Relaxed point defects in Ga2MgSiN4 (Pmn21)

Each is one defect in a periodic cell, named by the atoms that it adds and removes. Nearby atoms may have rearranged, and its site needn't be the most stable one. Unless it was free, the lattice is the bulk crystal's, which may come from another functional.

One N vacancy (Ga16Mg8N31Si8, charge +3), loosely relaxed in r2SCAN:
63
Lattice="6.4035 5.3871 -5.0908 6.4035 -5.3871 -5.0908 -6.4035 5.3871 -5.0908" pbc="T T T"
N 6.405 4.291 -13.542
Ga 4.786 3.597 -12.779
Ga 8.024 3.597 -12.779
N 3.189 1.071 -11.005
N 9.621 1.071 -11.003
N 3.183 6.43 -10.993
N 1.431 3.634 -10.785
N 4.959 3.608 -10.812
N 7.852 3.609 -10.813
N 1.428 8.999 -10.798
N 6.405 0.729 -10.679
Ga 4.782 1.702 -10.186
Ga 8.028 1.702 -10.185
Ga 1.611 1.812 -10.212
Si 0.002 4.427 -10.18
Mg 3.198 4.525 -10.216
Ga 1.541 7.152 -10.194
Si 6.405 3.992 -10.082
N 6.405 -1.057 -8.437
N 0.001 4.333 -8.441
N 6.405 4.34 -8.446
N 4.629 1.765 -8.251
N 8.18 1.765 -8.25
N -1.779 7.145 -8.259
N 1.782 7.145 -8.258
N -1.785 1.776 -8.244
N 1.788 1.776 -8.244
N 3.2 -0.728 -8.134
N 9.61 -0.728 -8.133
Mg 0.002 0.879 -8.126
N 3.203 4.657 -8.133
Mg 6.405 0.863 -7.685
Si 3.201 0.956 -7.653
Si 9.609 0.957 -7.653
Ga -1.604 3.62 -7.671
Ga 1.607 3.62 -7.671
Mg 0.001 6.249 -7.688
Ga 4.802 -1.741 -7.62
Ga 8.008 -1.741 -7.62
Ga 4.751 3.597 -7.63
Ga 8.059 3.597 -7.629
Si -3.184 6.33 -7.645
Si 3.187 6.331 -7.644
N 3.223 1.043 -5.902
N 4.976 -1.753 -5.695
N 4.978 3.612 -5.708
N -1.427 3.654 -5.714
N 1.432 3.655 -5.714
N 6.405 0.714 -5.603
N 6.405 -4.655 -5.533
Ga 4.796 -3.575 -5.12
Mg 3.208 -0.862 -5.125
Ga 4.865 1.765 -5.104
Si 0.002 4.439 -5.072
Si 6.405 4.404 -5.11
Mg -3.246 4.578 -5.142
Mg 3.25 4.579 -5.142
Ga -1.929 2.017 -4.996
Ga 1.933 2.018 -4.996
N -1.766 1.766 -3.149
N 1.769 1.766 -3.149
N 3.203 -0.73 -3.042
Mg 0.002 0.874 -2.552

One N vacancy (Ga16Mg8N31Si8, charge -3), loosely relaxed in r2SCAN:
63
Lattice="6.4035 5.3871 -5.0908 6.4035 -5.3871 -5.0908 -6.4035 5.3871 -5.0908" pbc="T T T"
N 6.403 4.337 -13.514
Ga 4.786 3.604 -12.733
Ga 8.02 3.604 -12.733
Si 3.235 6.373 -12.737
N 3.192 1.061 -10.977
N 9.615 1.061 -10.977
N 3.199 6.415 -10.989
N 1.459 3.604 -10.933
N 4.972 3.615 -10.786
N 7.835 3.615 -10.785
N 1.408 8.969 -10.774
N 6.403 0.743 -10.675
Ga 1.577 1.824 -10.182
Ga 4.82 1.757 -10.189
Ga 7.987 1.757 -10.188
Si 6.403 4.414 -10.185
Mg 3.165 4.502 -10.196
Ga 1.592 7.118 -10.162
Si 0 9.795 -10.166
Si 0.001 4.259 -10.095
N 6.403 -1.013 -8.466
N 6.402 4.307 -8.45
N 3.14 -0.689 -8.186
N 9.666 -0.689 -8.185
N 4.636 1.746 -8.224
N 8.17 1.746 -8.223
N -1.77 1.828 -8.236
N 1.769 1.827 -8.235
N -1.797 7.147 -8.225
N 1.795 7.146 -8.224
N 3.346 4.688 -8.118
Ga -1.453 3.857 -7.771
Ga 1.45 3.853 -7.772
Ga 4.776 -1.76 -7.746
Ga 8.029 -1.76 -7.748
Mg -0.001 0.917 -7.703
Mg -0.002 6.056 -7.73
Mg 6.403 0.82 -7.603
Si 3.168 0.985 -7.647
Ga 4.81 3.593 -7.635
Ga 7.995 3.593 -7.634
Si 3.241 6.339 -7.63
N 3.203 1.027 -5.899
N 4.944 -1.783 -5.84
N 4.994 3.582 -5.683
N 6.403 -4.69 -5.582
N 0 0.702 -5.607
N -1.458 3.604 -5.617
N 1.457 3.605 -5.616
N 6.403 0.664 -5.47
Mg -3.215 4.517 -5.185
Mg 3.214 4.518 -5.185
Ga 4.825 -3.562 -5.09
Mg 3.239 -0.885 -5.104
Ga 4.811 1.73 -5.072
Ga -1.593 1.774 -5.114
Ga 1.592 1.774 -5.115
Si -0.001 4.418 -5.13
N -1.754 1.754 -3.166
N 1.753 1.755 -3.167
N 3.054 -0.698 -3.027
Mg -0.001 0.849 -2.587
Si 3.162 0.953 -2.54

One N vacancy (Ga16Mg8N31Si8, charge +1), loosely relaxed in r2SCAN:
63
Lattice="6.4035 5.3871 -5.0908 6.4035 -5.3871 -5.0908 -6.4035 5.3871 -5.0908" pbc="T T T"
N 6.403 4.323 -13.537
Ga 4.798 3.609 -12.733
Ga 8.008 3.609 -12.733
N 3.202 1.054 -10.99
N 9.604 1.055 -10.989
N 3.205 6.444 -10.989
N 1.432 3.609 -10.781
N 4.977 3.62 -10.788
N 7.829 3.62 -10.788
N 1.427 9.005 -10.794
N 6.403 0.727 -10.695
Ga 1.589 1.748 -10.201
Ga 4.812 1.778 -10.193
Ga 7.994 1.778 -10.192
Si 6.403 4.424 -10.185
Mg 3.211 4.526 -10.237
Ga 1.615 7.177 -10.184
N 6.403 -1.048 -8.443
N 6.403 4.33 -8.44
N -1.759 1.773 -8.255
N 1.758 1.773 -8.255
N 4.626 1.761 -8.244
N 8.18 1.76 -8.243
N -1.769 7.144 -8.243
N 1.768 7.144 -8.243
N 3.191 -0.721 -8.135
N 9.614 -0.722 -8.135
N 3.18 4.663 -8.142
Ga 4.781 -1.777 -7.674
Ga 8.024 -1.777 -7.674
Mg -0.001 0.844 -7.682
Mg 6.403 0.871 -7.678
Ga -1.597 3.609 -7.655
Ga 1.596 3.609 -7.656
Mg -0.001 6.278 -7.683
Si 3.197 0.968 -7.639
Si 9.609 0.967 -7.639
Ga 4.789 3.604 -7.647
Ga 8.017 3.604 -7.647
Si 3.196 6.351 -7.639
N 3.197 1.057 -5.898
N 4.971 -1.778 -5.691
N -1.421 3.624 -5.71
N 1.419 3.624 -5.71
N 4.976 3.618 -5.703
N 6.403 -4.67 -5.597
N 0 0.723 -5.588
N 6.403 0.72 -5.519
Si 6.403 -0.974 -5.201
Ga 4.814 -3.639 -5.11
Mg 3.192 -0.861 -5.146
Ga -1.585 1.77 -5.108
Ga 1.584 1.77 -5.108
Ga 4.787 1.79 -5.093
Si 0 4.437 -5.097
Si 6.403 4.42 -5.097
Mg -3.203 4.524 -5.147
Mg 3.202 4.524 -5.148
N -1.78 1.762 -3.16
N 1.778 1.763 -3.159
N 3.223 -0.724 -3.052
Mg -0.001 0.858 -2.602
Si 3.206 0.963 -2.548

One N vacancy (Ga16Mg8N31Si8, charge -1), loosely relaxed in r2SCAN:
63
Lattice="6.4035 5.3871 -5.0908 6.4035 -5.3871 -5.0908 -6.4035 5.3871 -5.0908" pbc="T T T"
N 6.398 4.333 -13.524
Ga 8.021 3.616 -12.754
Ga 4.804 3.59 -12.712
Si 3.216 6.35 -12.733
N 9.602 1.025 -11.008
N 3.195 1.089 -10.964
N 3.2 6.44 -10.996
N 4.97 3.623 -10.771
N 7.826 3.615 -10.803
N 1.42 8.983 -10.789
N 6.41 0.736 -10.677
N 1.309 3.63 -10.719
Ga 4.825 1.772 -10.174
Ga 7.999 1.766 -10.209
Si 6.406 4.422 -10.184
Mg 3.156 4.511 -10.211
Ga 1.59 7.141 -10.182
Si 0.005 9.801 -10.177
Ga 1.577 1.789 -10.147
N 6.382 -1.036 -8.455
N 6.433 4.319 -8.444
N -1.763 1.756 -8.282
N 1.805 7.159 -8.252
N 3.154 -0.683 -8.218
N 8.18 1.745 -8.247
N 1.765 1.838 -8.21
N 4.639 1.758 -8.222
N -1.75 7.116 -8.208
N 9.609 -0.742 -8.088
N 3.321 4.675 -8.145
Ga -1.454 3.694 -7.904
Ga 4.738 -1.765 -7.763
Mg 0.018 0.881 -7.684
Mg 0.078 6.139 -7.699
Si 3.238 6.337 -7.667
Ga 7.968 -1.773 -7.622
Mg 6.398 0.845 -7.643
Si 3.178 0.992 -7.644
Ga 4.819 3.604 -7.636
Ga 8.026 3.593 -7.643
Ga 1.556 3.81 -7.587
Si -3.208 6.349 -7.612
N 4.853 -1.822 -5.865
N 3.2 1.033 -5.89
N -1.365 3.634 -5.815
N 4.988 3.603 -5.68
N 6.408 -4.679 -5.592
N 0.016 0.717 -5.592
N 1.503 3.61 -5.565
N 6.369 0.69 -5.496
Ga -1.575 1.794 -5.167
Mg -3.176 4.517 -5.239
Ga 4.797 -3.631 -5.145
Si 6.181 -1.029 -5.073
Mg 3.181 -0.871 -5.123
Ga 1.604 1.775 -5.076
Ga 4.79 1.768 -5.067
Si 0.042 4.424 -5.116
Mg 3.233 4.519 -5.103
N -1.762 1.771 -3.22
N 1.771 1.764 -3.116
N 3.171 -0.713 -3.015
Mg -0.005 0.856 -2.603

One N vacancy (Ga16Mg8N31Si8, charge +2, atomic moments summing to 0.5 μB), loosely relaxed in r2SCAN:
63
Lattice="6.4035 5.3871 -5.0908 6.4035 -5.3871 -5.0908 -6.4035 5.3871 -5.0908" pbc="T T T"
N 6.405 4.307 -13.535
Ga 4.786 3.603 -12.768
Ga 8.025 3.603 -12.768
N 3.196 1.064 -10.998
N 9.614 1.064 -10.998
N 3.196 6.438 -10.992
N 1.429 3.629 -10.793
N 4.963 3.617 -10.807
N 7.847 3.617 -10.807
N 1.428 9.006 -10.794
N 6.405 0.733 -10.685
Ga 4.796 1.729 -10.188
Ga 8.015 1.73 -10.188
Ga 1.602 1.797 -10.206
Mg 3.194 4.528 -10.225
Ga 1.568 7.161 -10.189
Si 6.405 4.167 -10.122
N 6.405 -1.054 -8.443
N 0.001 4.332 -8.447
N 6.405 4.337 -8.439
N -1.779 7.149 -8.25
N 1.782 7.149 -8.25
N -1.782 1.774 -8.245
N 1.785 1.774 -8.245
N 4.63 1.768 -8.249
N 8.18 1.767 -8.248
N 3.202 -0.726 -8.136
N 9.608 -0.726 -8.136
N 3.205 4.659 -8.136
Mg 0.002 0.877 -7.956
Mg 6.405 0.864 -7.683
Ga -1.606 3.621 -7.668
Ga 1.609 3.621 -7.667
Mg 0.001 6.251 -7.695
Ga 4.799 -1.756 -7.639
Ga 8.012 -1.756 -7.638
Si 3.203 0.958 -7.65
Si 9.607 0.958 -7.65
Ga 4.764 3.603 -7.633
Ga 8.046 3.603 -7.632
Si 3.195 6.337 -7.645
N 3.21 1.051 -5.902
N 4.977 -1.758 -5.703
N -1.421 3.645 -5.715
N 1.425 3.646 -5.714
N 4.979 3.619 -5.703
N 6.405 0.724 -5.595
N 6.405 -4.657 -5.548
Ga 4.804 -3.589 -5.115
Si 6.405 -0.959 -5.096
Mg 3.212 -0.859 -5.134
Ga 4.838 1.774 -5.098
Si 0.002 4.441 -5.084
Si 6.405 4.415 -5.102
Mg -3.223 4.547 -5.141
Mg 3.227 4.547 -5.141
Ga -1.754 1.904 -5.05
Ga 1.757 1.904 -5.05
N -1.763 1.762 -3.151
N 1.766 1.762 -3.151
N 3.202 -0.728 -3.045
Mg 0.001 0.869 -2.556
Si 3.212 0.95 -2.555

One N vacancy (Ga16Mg8N31Si8, charge -2, atomic moments summing to 0.6 μB), loosely relaxed in r2SCAN:
63
Lattice="6.4035 5.3871 -5.0908 6.4035 -5.3871 -5.0908 -6.4035 5.3871 -5.0908" pbc="T T T"
N 6.401 4.339 -13.518
Ga 4.795 3.597 -12.726
Ga 8.018 3.605 -12.742
Si 3.224 6.365 -12.735
N 9.608 1.044 -10.991
N 3.197 1.071 -10.975
N 3.197 6.428 -10.992
N 1.395 3.612 -10.828
N 4.973 3.618 -10.782
N 7.834 3.616 -10.793
N 1.412 8.976 -10.779
N 6.408 0.733 -10.685
Ga 1.584 1.8 -10.173
Ga 4.826 1.763 -10.188
Ga 7.99 1.761 -10.202
Si 6.405 4.418 -10.186
Mg 3.168 4.507 -10.204
Ga 1.591 7.13 -10.167
Si 0.002 9.799 -10.17
Si -0.09 4.324 -10.104
N 6.394 -1.026 -8.461
N 6.414 4.313 -8.45
N -1.769 1.803 -8.257
N 3.154 -0.694 -8.194
N 4.641 1.749 -8.227
N 8.171 1.745 -8.236
N 1.771 1.824 -8.232
N -1.779 7.133 -8.219
N 1.795 7.145 -8.233
N 9.636 -0.713 -8.14
N 3.351 4.685 -8.133
Ga -1.489 3.794 -7.826
Ga 4.766 -1.762 -7.736
Ga 8.001 -1.764 -7.679
Mg 0.006 0.905 -7.692
Ga 1.528 3.827 -7.693
Mg 0.026 6.065 -7.734
Mg 6.401 0.83 -7.622
Si 3.177 0.984 -7.648
Ga 4.819 3.595 -7.635
Ga 8 3.592 -7.638
Si 3.241 6.338 -7.647
N 3.202 1.032 -5.897
N 4.918 -1.799 -5.829
N -1.418 3.616 -5.709
N 4.99 3.593 -5.68
N 6.405 -4.682 -5.586
N 0.006 0.711 -5.598
N 1.474 3.611 -5.612
N 6.389 0.683 -5.485
Mg -3.197 4.515 -5.207
Ga 4.808 -3.598 -5.114
Mg 3.214 -0.877 -5.112
Ga 4.799 1.75 -5.069
Ga -1.587 1.784 -5.136
Ga 1.596 1.778 -5.102
Si 0.017 4.418 -5.122
Mg 3.22 4.518 -5.146
N -1.758 1.768 -3.187
N 1.76 1.767 -3.148
N 3.082 -0.701 -3.023
Mg -0.002 0.853 -2.598
Si 3.172 0.958 -2.536

One Mg vacancy (Ga16Mg7N32Si8, charge -2), relaxed in r2SCAN:
63
Lattice="6.4035 5.3871 -5.0908 6.4035 -5.3871 -5.0908 -6.4035 5.3871 -5.0908" pbc="T T T"
N 6.405 4.206 -13.598
Ga 4.826 3.671 -12.748
Ga 7.984 3.67 -12.748
N 3.199 1.059 -10.99
N 9.613 1.059 -10.99
N 3.195 6.44 -10.997
N 1.422 3.622 -10.796
N 4.981 3.631 -10.791
N 7.831 3.631 -10.791
N 1.439 9.008 -10.81
N 6.406 0.726 -10.691
Ga 1.558 1.752 -10.154
Ga 4.81 1.784 -10.197
Ga 8.001 1.783 -10.198
Si 6.406 4.445 -10.176
Mg 3.199 4.523 -10.231
Ga 1.599 7.177 -10.18
N 6.405 -1.059 -8.451
N 6.406 4.277 -8.431
N 0.002 4.353 -8.448
N -1.859 1.813 -8.285
N 1.865 1.814 -8.285
N 4.664 1.745 -8.246
N 8.147 1.743 -8.247
N -1.78 7.161 -8.235
N 1.785 7.161 -8.236
N 3.211 -0.722 -8.141
N 9.599 -0.722 -8.141
N 3.205 4.669 -8.138
Ga 4.788 -1.784 -7.651
Ga 8.022 -1.785 -7.65
Mg 6.405 0.85 -7.674
Si 3.199 0.973 -7.659
Si 9.612 0.973 -7.659
Ga -1.59 3.571 -7.664
Ga 1.594 3.572 -7.664
Ga 4.788 3.595 -7.653
Ga 8.023 3.594 -7.653
Mg 0.003 6.272 -7.697
Si 3.208 6.354 -7.642
N 3.213 1.054 -5.906
N 6.406 -4.678 -5.656
N 4.986 -1.766 -5.705
N -1.425 3.631 -5.708
N 1.431 3.631 -5.708
N 4.97 3.621 -5.719
N 6.406 0.733 -5.582
N 0.003 0.734 -5.402
Ga 4.85 -3.636 -5.063
Si 6.406 -0.958 -5.097
Mg 3.209 -0.865 -5.141
Ga -1.568 1.763 -5.149
Ga 1.573 1.763 -5.149
Ga 4.81 1.791 -5.089
Si 0.003 4.426 -5.106
Si 6.406 4.426 -5.096
Mg -3.201 4.529 -5.148
Mg 3.206 4.529 -5.149
N -1.788 1.778 -3.168
N 1.793 1.778 -3.167
N 3.203 -0.718 -3.047
Mg 0.002 0.851 -2.688
Si 3.201 0.967 -2.551

One Mg vacancy (Ga16Mg7N32Si8, charge -1, atomic moments summing to 0.7 μB), relaxed in r2SCAN:
63
Lattice="6.4035 5.3871 -5.0908 6.4035 -5.3871 -5.0908 -6.4035 5.3871 -5.0908" pbc="T T T"
N 6.406 4.229 -13.589
Ga 4.834 3.662 -12.743
Ga 7.978 3.661 -12.742
N 3.199 1.052 -10.989
N 9.613 1.052 -10.99
N 3.2 6.438 -10.99
N 1.423 3.62 -10.795
N 4.979 3.627 -10.789
N 7.833 3.627 -10.789
N 1.439 9.008 -10.806
N 6.406 0.728 -10.686
Ga 1.559 1.752 -10.201
Ga 4.81 1.783 -10.21
Ga 8.002 1.783 -10.209
Si 6.406 4.438 -10.178
Mg 3.203 4.518 -10.23
Ga 1.595 7.177 -10.177
Si 0.002 9.808 -10.182
N 6.405 -1.057 -8.449
N 0.002 4.348 -8.447
N 6.406 4.269 -8.431
N -1.898 1.841 -8.313
N 1.907 1.843 -8.315
N 4.636 1.756 -8.254
N 8.174 1.755 -8.254
N -1.776 7.16 -8.236
N 1.781 7.159 -8.236
N 3.206 -0.728 -8.136
N 9.605 -0.727 -8.136
N 3.204 4.669 -8.138
Ga 4.791 -1.788 -7.651
Ga 8.021 -1.787 -7.65
Mg 6.405 0.853 -7.68
Ga -1.592 3.606 -7.651
Ga 1.597 3.608 -7.65
Mg 0.002 6.274 -7.695
Si 3.215 0.942 -7.634
Si 9.597 0.944 -7.635
Ga 4.787 3.606 -7.646
Ga 8.024 3.604 -7.646
Si 3.203 6.357 -7.643
N 3.208 1.05 -5.899
N 6.406 -4.678 -5.653
N 4.986 -1.768 -5.705
N -1.424 3.627 -5.707
N 1.429 3.627 -5.706
N 4.969 3.621 -5.716
N 6.406 0.731 -5.588
N 0.003 0.729 -5.411
Ga 4.849 -3.635 -5.108
Si 6.406 -0.958 -5.099
Mg 3.206 -0.87 -5.138
Ga -1.565 1.762 -5.137
Ga 1.569 1.763 -5.136
Ga 4.813 1.791 -5.086
Si 0.002 4.427 -5.102
Mg -3.2 4.522 -5.143
Mg 3.205 4.523 -5.142
N -1.788 1.775 -3.163
N 1.793 1.776 -3.162
N 3.203 -0.718 -3.047
Mg 0.002 0.844 -2.696
Si 3.205 0.97 -2.552

One Ga vacancy (Ga15Mg8N32Si8, charge -3), loosely relaxed in r2SCAN:
63
Lattice="6.4035 5.3871 -5.0908 6.4035 -5.3871 -5.0908 -6.4035 5.3871 -5.0908" pbc="T T T"
N 6.409 4.349 -13.54
Ga 4.797 3.601 -12.741
Ga 8.019 3.62 -12.738
Si 3.214 6.35 -12.735
N 3.235 1.001 -10.952
N 9.618 1.057 -10.991
N 3.181 6.473 -10.998
N 1.425 3.648 -10.8
N 4.94 3.564 -10.802
N 7.805 3.611 -10.799
N 1.419 9.014 -10.797
N 6.377 0.76 -10.674
Mg 3.205 4.539 -10.259
Ga 1.607 1.779 -10.25
Ga 4.805 1.759 -10.185
Ga 7.985 1.765 -10.212
Si 6.352 4.427 -10.211
Ga 1.585 7.168 -10.191
N 6.394 -1.032 -8.454
N 0 4.323 -8.457
N 6.397 4.296 -8.454
N -1.76 1.762 -8.253
N 1.803 1.764 -8.286
N 4.65 1.773 -8.266
N 8.188 1.762 -8.258
N 3.195 -0.738 -8.169
N 3.222 4.669 -8.167
N -1.759 7.138 -8.236
N 1.776 7.148 -8.239
N 9.618 -0.717 -8.131
Ga 8.01 -1.825 -7.71
Mg 6.401 0.863 -7.679
Ga -1.606 3.612 -7.654
Ga 8.013 3.617 -7.662
Mg 0.006 6.225 -7.672
Ga 4.79 -1.76 -7.649
Mg 0.058 0.891 -7.595
Si 3.228 0.963 -7.616
Ga 1.617 3.582 -7.59
Ga 4.789 3.602 -7.647
Si 3.215 6.341 -7.644
N 3.321 1.009 -5.956
N 1.446 3.805 -5.755
N 4.963 -1.752 -5.695
N -1.419 3.628 -5.709
N 4.986 3.631 -5.697
N 6.397 -4.66 -5.628
N -0.165 0.627 -5.623
N 6.426 0.737 -5.581
Ga 4.825 -3.606 -5.115
Si 6.406 -0.952 -5.101
Mg 3.127 -0.759 -5.131
Ga -1.543 1.767 -5.123
Ga 4.764 1.763 -5.111
Si 0.04 4.43 -5.127
Si 6.399 4.446 -5.104
Mg -3.191 4.499 -5.146
Mg 3.182 4.477 -5.138
N -1.783 1.781 -3.159
N 3.205 -0.731 -3.031
N 1.778 1.758 -2.976
Mg 0.041 0.878 -2.737
Si 3.178 0.979 -2.53

One Ga vacancy (Ga15Mg8N32Si8, charge -2, atomic moments summing to 0.7 μB), loosely relaxed in r2SCAN:
63
Lattice="6.4035 5.3871 -5.0908 6.4035 -5.3871 -5.0908 -6.4035 5.3871 -5.0908" pbc="T T T"
N 6.411 4.341 -13.547
Ga 4.803 3.603 -12.743
Ga 8.018 3.619 -12.742
Si 3.209 6.353 -12.729
N 3.235 1.001 -10.959
N 9.614 1.041 -10.983
N 3.173 6.464 -10.993
N 4.964 3.545 -10.805
N 1.43 3.648 -10.774
N 7.811 3.617 -10.803
N 1.426 9.01 -10.802
N 6.41 0.724 -10.689
Ga 1.599 1.773 -10.251
Mg 3.223 4.533 -10.256
Ga 4.808 1.748 -10.197
Ga 8.002 1.783 -10.204
Si 6.361 4.436 -10.215
Ga 1.584 7.166 -10.19
N 6.401 4.302 -8.461
N 6.396 -1.047 -8.437
N -0.004 4.327 -8.445
N -1.767 1.764 -8.253
N 1.795 1.754 -8.282
N 4.653 1.765 -8.282
N 8.182 1.761 -8.256
N 3.197 -0.733 -8.165
N 3.219 4.662 -8.153
N -1.766 7.145 -8.243
N 1.775 7.145 -8.238
N 9.616 -0.717 -8.125
Ga 8.019 -1.808 -7.665
Mg 6.402 0.864 -7.666
Ga -1.618 3.61 -7.66
Ga 1.624 3.573 -7.669
Ga 4.804 3.596 -7.655
Ga 8.013 3.619 -7.664
Mg -0.002 6.242 -7.693
Ga 4.777 -1.769 -7.636
Mg 0.04 0.875 -7.603
Si 3.231 0.966 -7.62
Si 3.21 6.343 -7.639
N 3.321 1.041 -5.959
N 1.443 3.868 -5.786
N 4.957 -1.747 -5.688
N -1.421 3.606 -5.708
N 4.997 3.625 -5.708
N 6.398 -4.661 -5.628
N -0.184 0.633 -5.633
N 6.425 0.734 -5.574
Ga 4.826 -3.606 -5.113
Si 6.402 -0.952 -5.094
Mg 3.125 -0.743 -5.135
Ga -1.563 1.742 -5.113
Ga 4.778 1.766 -5.115
Si -0.024 4.428 -5.084
Si 6.408 4.443 -5.109
Mg -3.197 4.495 -5.144
Mg 3.234 4.484 -5.114
N -1.788 1.778 -3.152
N 3.203 -0.722 -3.033
N 1.774 1.783 -2.977
Mg 0.036 0.879 -2.737
Si 3.181 0.982 -2.538

One Si vacancy (Ga16Mg8N32Si7, charge -4), relaxed in r2SCAN:
63
Lattice="6.4035 5.3871 -5.0908 6.4035 -5.3871 -5.0908 -6.4035 5.3871 -5.0908" pbc="T T T"
N 6.404 4.323 -13.531
Ga 4.764 3.625 -12.735
Ga 8.044 3.625 -12.735
N 3.242 0.98 -10.995
N 9.565 0.98 -10.994
N 3.198 6.461 -11.002
N 1.66 3.517 -10.866
N 4.983 3.637 -10.788
N 7.825 3.637 -10.788
N 1.45 9.088 -10.793
N 6.404 0.736 -10.691
Ga 1.607 1.829 -10.215
Ga 4.809 1.771 -10.216
Ga 7.999 1.771 -10.216
Si 6.404 4.431 -10.191
Mg 3.157 4.541 -10.224
Ga 1.55 7.18 -10.213
N 6.403 -1.068 -8.456
N 6.404 4.339 -8.446
N 4.629 1.768 -8.265
N 8.178 1.768 -8.264
N 3.197 -0.704 -8.172
N 9.61 -0.704 -8.171
N -1.783 1.745 -8.245
N 1.783 1.745 -8.246
N 0 4.346 -8.233
N -1.81 7.182 -8.244
N 1.81 7.181 -8.243
N 3.207 4.647 -8.138
Mg 0 6.227 -7.819
Mg 0 0.885 -7.731
Si 3.204 0.962 -7.653
Si 9.604 0.962 -7.653
Ga -1.556 3.62 -7.677
Ga 1.556 3.619 -7.677
Ga 4.8 -1.8 -7.59
Ga 8.006 -1.8 -7.59
Mg 6.403 0.812 -7.598
Ga 4.787 3.608 -7.641
Ga 8.021 3.608 -7.641
Si 3.202 6.327 -7.637
N 3.206 1.074 -5.912
N 4.743 -1.87 -5.776
N -1.442 3.594 -5.661
N 1.442 3.595 -5.661
N 4.954 3.701 -5.702
N 6.404 -4.652 -5.565
N 0 0.716 -5.621
N 6.404 1.001 -5.643
Ga 4.797 -3.557 -5.124
Mg 3.247 -0.846 -5.133
Ga -1.597 1.765 -5.107
Ga 1.597 1.766 -5.107
Ga 4.854 1.793 -5.123
Si 0 4.416 -5.113
Mg -3.181 4.51 -5.135
Mg 3.182 4.51 -5.135
Si 6.404 4.451 -5.1
N -1.766 1.708 -3.178
N 1.766 1.708 -3.179
N 3.197 -0.74 -3.047
Mg 0 0.871 -2.553
Si 3.201 0.94 -2.547

One Si vacancy (Ga16Mg8N32Si7, charge -3, atomic moments summing to 0.7 μB), loosely relaxed in r2SCAN:
63
Lattice="6.4035 5.3871 -5.0908 6.4035 -5.3871 -5.0908 -6.4035 5.3871 -5.0908" pbc="T T T"
N 6.403 4.317 -13.535
Ga 4.763 3.626 -12.734
Ga 8.044 3.627 -12.735
N 3.24 0.982 -10.995
N 9.567 0.979 -10.995
N 3.203 6.47 -11.003
N 1.641 3.522 -10.824
N 4.983 3.636 -10.79
N 7.824 3.636 -10.79
N 1.454 9.087 -10.798
N 6.404 0.731 -10.73
Ga 1.605 1.806 -10.219
Ga 4.813 1.77 -10.219
Ga 7.995 1.77 -10.219
Si 6.404 4.432 -10.194
Mg 3.171 4.547 -10.236
Ga 1.562 7.191 -10.212
N 6.403 -1.065 -8.465
N 6.404 4.341 -8.45
N 4.64 1.763 -8.261
N 8.167 1.763 -8.262
N 3.209 -0.709 -8.161
N 9.598 -0.71 -8.16
N -1.783 1.737 -8.249
N 1.783 1.737 -8.249
N 0.001 4.334 -8.183
N 3.215 4.653 -8.151
N -1.818 7.184 -8.246
N 1.819 7.185 -8.245
Mg 0.001 6.288 -7.869
Mg 0 0.867 -7.723
Si 3.213 0.958 -7.652
Si 9.595 0.958 -7.652
Ga -1.635 3.587 -7.692
Ga 1.636 3.587 -7.691
Ga 4.811 -1.792 -7.568
Ga 7.995 -1.792 -7.566
Mg 6.404 0.804 -7.557
Ga 4.798 3.607 -7.645
Ga 8.01 3.607 -7.645
Si 3.208 6.335 -7.637
N 3.202 1.082 -5.913
N 4.757 -1.868 -5.737
N -1.428 3.605 -5.706
N 1.43 3.605 -5.705
N 4.951 3.699 -5.707
N 6.404 -4.66 -5.571
N 0.001 0.721 -5.619
N 6.404 0.969 -5.575
Ga 4.798 -3.582 -5.129
Mg 3.232 -0.84 -5.145
Ga -1.592 1.772 -5.106
Ga 1.592 1.772 -5.106
Ga 4.843 1.804 -5.122
Si 0.001 4.43 -5.12
Si 6.404 4.443 -5.104
Mg -3.178 4.511 -5.13
Mg 3.179 4.51 -5.129
N -1.763 1.725 -3.175
N 1.763 1.726 -3.174
N 3.189 -0.733 -3.059
Mg 0 0.869 -2.561
Si 3.196 0.949 -2.546

One interstitial N atom (Ga16Mg8N33Si8, charge +1, atomic moments summing to 1.5 μB), loosely relaxed in r2SCAN:
65
Lattice="6.4035 5.3871 -5.0908 6.4035 -5.3871 -5.0908 -6.4035 5.3871 -5.0908" pbc="T T T"
N 6.353 4.359 -13.554
Ga 4.781 3.592 -12.776
Ga 7.953 3.716 -12.734
N 9.58 1.074 -11.055
N 3.175 6.549 -11.051
N 3.175 1.058 -10.996
N 1.396 3.609 -10.815
N 4.956 3.609 -10.817
N 7.798 3.659 -10.794
N 1.396 9.049 -10.823
N 6.395 0.735 -10.718
Mg 3.176 4.569 -10.578
Ga 1.557 1.761 -10.219
Ga 4.793 1.762 -10.219
Ga 7.953 1.803 -10.232
Si 6.356 4.432 -10.193
Ga 1.564 7.216 -10.219
N 3.171 5.158 -8.586
N 6.406 -1.029 -8.464
N -0.012 4.332 -8.445
N 6.365 4.333 -8.447
N 1.704 1.646 -8.266
N 4.649 1.648 -8.266
N -1.8 1.795 -8.294
N 8.152 1.795 -8.296
N 1.71 7.294 -8.268
N -1.797 7.14 -8.247
N 3.177 -0.729 -8.143
N 9.579 -0.708 -8.114
N 3.177 4.036 -7.943
Ga 7.976 -1.797 -7.683
Mg -0.091 0.832 -7.683
Mg 6.443 0.831 -7.682
Si 3.177 0.932 -7.651
Si 9.579 1.014 -7.69
Ga -1.66 3.637 -7.671
Ga 8.011 3.636 -7.671
Mg 0.001 6.262 -7.708
Si 3.176 6.67 -7.671
Ga 4.804 -1.67 -7.645
Ga 1.369 3.381 -7.57
Ga 4.984 3.383 -7.569
N 3.177 1.073 -5.914
N 4.959 -1.731 -5.704
N 1.385 3.601 -5.677
N 4.969 3.599 -5.675
N -1.446 3.66 -5.732
N 6.36 -4.653 -5.629
N -0.05 0.735 -5.58
N 6.403 0.734 -5.579
Mg 3.177 -0.848 -5.152
Mg 3.177 4.525 -5.173
Ga 4.802 -3.586 -5.138
Si 6.399 -0.956 -5.101
Ga 1.563 1.748 -5.087
Ga 4.789 1.747 -5.084
Ga -1.617 1.829 -5.128
Mg -3.226 4.532 -5.145
Si -0.029 4.452 -5.107
Si 6.383 4.452 -5.107
N 1.748 1.752 -3.158
N -1.76 1.906 -3.176
N 3.175 -0.709 -3.068
Mg -0.051 0.875 -2.618
Si 3.177 0.961 -2.551
